Relaxed crystal structures

BaMnO4 (Pnma), relaxed in r2SCANh:
{"group": "Pnma", "cell": {"a": 9.075, "b": 5.483, "c": 7.316}, "sites": [["Ba", "4c", 0.1823, 0.25, 0.1532], ["Mn", "4c", 0.0581, 0.25, 0.6917], ["O", "4c", 0.1827, 0.25, 0.5337], ["O", "4c", 0.3896, 0.25, 0.8788], ["O", "8d", 0.0832, 0.0091, 0.8203]]}

Ba2V2O7 (P-1), relaxed in r2SCAN:
{"group": "P-1", "cell": {"a": 7.336, "b": 7.344, "c": 13.572, "alpha": 80.76, "beta": 87.63, "gamma": 89.63}, "sites": [["Ba", "2i", 0.0862, 0.3308, 0.1575], ["Ba", "2i", 0.2289, 0.741, 0.3449], ["Ba", "2i", 0.3304, 0.2844, 0.8581], ["Ba", "2i", 0.3605, 0.8702, 0.6417], ["V", "2i", 0.1575, 0.8092, 0.0841], ["V", "2i", 0.1719, 0.1961, 0.4134], ["V", "2i", 0.2301, 0.401, 0.6035], ["V", "2i", 0.4331, 0.8027, 0.8943], ["O", "2i", 0.0049, 0.3233, 0.9541], ["O", "2i", 0.0076, 0.1195, 0.3478], ["O", "2i", 0.0563, 0.9516, 0.1535], ["O", "2i", 0.091, 0.2854, 0.5248], ["O", "2i", 0.0937, 0.4421, 0.7008], ["O", "2i", 0.2911, 0.6627, 0.1585], ["O", "2i", 0.2951, 0.3525, 0.3357], ["O", "2i", 0.2977, 0.9229, 0.9782], ["O", "2i", 0.2992, 0.6676, 0.8362], ["O", "2i", 0.3145, 0.0166, 0.4474], ["O", "2i", 0.3133, 0.5977, 0.5392], ["O", "2i", 0.3974, 0.2601, 0.6536], ["O", "2i", 0.3973, 0.3172, 0.0476], ["O", "2i", 0.4801, 0.033, 0.1957]]}
